Relaxed crystal structures

TeI3Cl (Pmn21), relaxed in optB86b-vdW:
{"group": "Pmn2_1", "cell": {"a": 10.309, "b": 8.604, "c": 4.392}, "sites": [["Te", "2a", 0, 0.1863, 0], ["I", "2a", 0, 0.8381, 0.2231], ["I", "4b", 0.2247, 0.2098, 0.3667], ["Cl", "2a", 0, 0.4622, 0.8737]]}

Ca2CuO2Cl (R-3m), relaxed in optB86b-vdW:
{"group": "R-3m", "cell": {"a": 3.717, "c": 26.954}, "sites": [["Ca", "6c", 0, 0, 0.2423], ["Cu", "3a", 0, 0, 0], ["O", "6c", 0, 0, 0.0674], ["Cl", "3b", 0, 0, 0.5]]}

TlHClF (Ima2), relaxed in optB86b-vdW:
{"group": "Ima2", "cell": {"a": 7.547, "b": 6.701, "c": 6.553}, "sites": [["Tl", "4a", 0, 0, 0], ["H", "4b", 0.25, 0.0664, 0.4539], ["Cl", "4b", 0.25, 0.6304, 0.1473], ["F", "4b", 0.25, 0.1753, 0.3494]]}

TlHClF (Ima2), relaxed in HSE06+D3:
{"group": "Ima2", "cell": {"a": 7.756, "b": 6.605, "c": 6.645}, "sites": [["Tl", "4a", 0, 0, 0], ["H", "4b", 0.25, 0.0613, 0.4553], ["Cl", "4b", 0.25, 0.6322, 0.1552], ["F", "4b", 0.25, 0.167, 0.3532]]}

TmBi2O4Cl (P4/mmm), relaxed in optB86b-vdW:
{"group": "P4/mmm", "cell": {"a": 3.844, "c": 8.873}, "sites": [["Tm", "1a", 0, 0, 0], ["Bi", "2h", 0.5, 0.5, 0.2796], ["O", "4i", 0, 0.5, 0.1515], ["Cl", "1b", 0, 0, 0.5]]}

K3BrCl2 (P-3m1), relaxed in optB86b-vdW:
{"group": "P-3m1", "cell": {"a": 4.489, "c": 11.011}, "sites": [["K", "1a", 0, 0, 0], ["K", "2d", "1/3", "2/3", 0.3221], ["Br", "1b", 0, 0, 0.5], ["Cl", "2d", "1/3", "2/3", 0.8391]]}

K2CuCl5 (I4mm), relaxed in optB86b-vdW:
{"group": "I4mm", "cell": {"a": 7.082, "c": 8.327}, "sites": [["K", "4b", 0, 0.5, 0], ["Cu", "2a", 0, 0, 0.2209], ["Cl", "2a", 0, 0, 0.9181], ["Cl", "8c", 0.2218, 0.2218, 0.2534]]}

K3BrCl2 (Immm), relaxed in optB86b-vdW:
{"group": "Immm", "cell": {"a": 4.487, "b": 13.48, "c": 6.366}, "sites": [["Br", "2a", 0, 0, 0], ["Cl", "4g", 0, 0.3348, 0], ["K", "2c", 0.5, 0.5, 0], ["K", "4h", 0, 0.3255, 0.5]]}
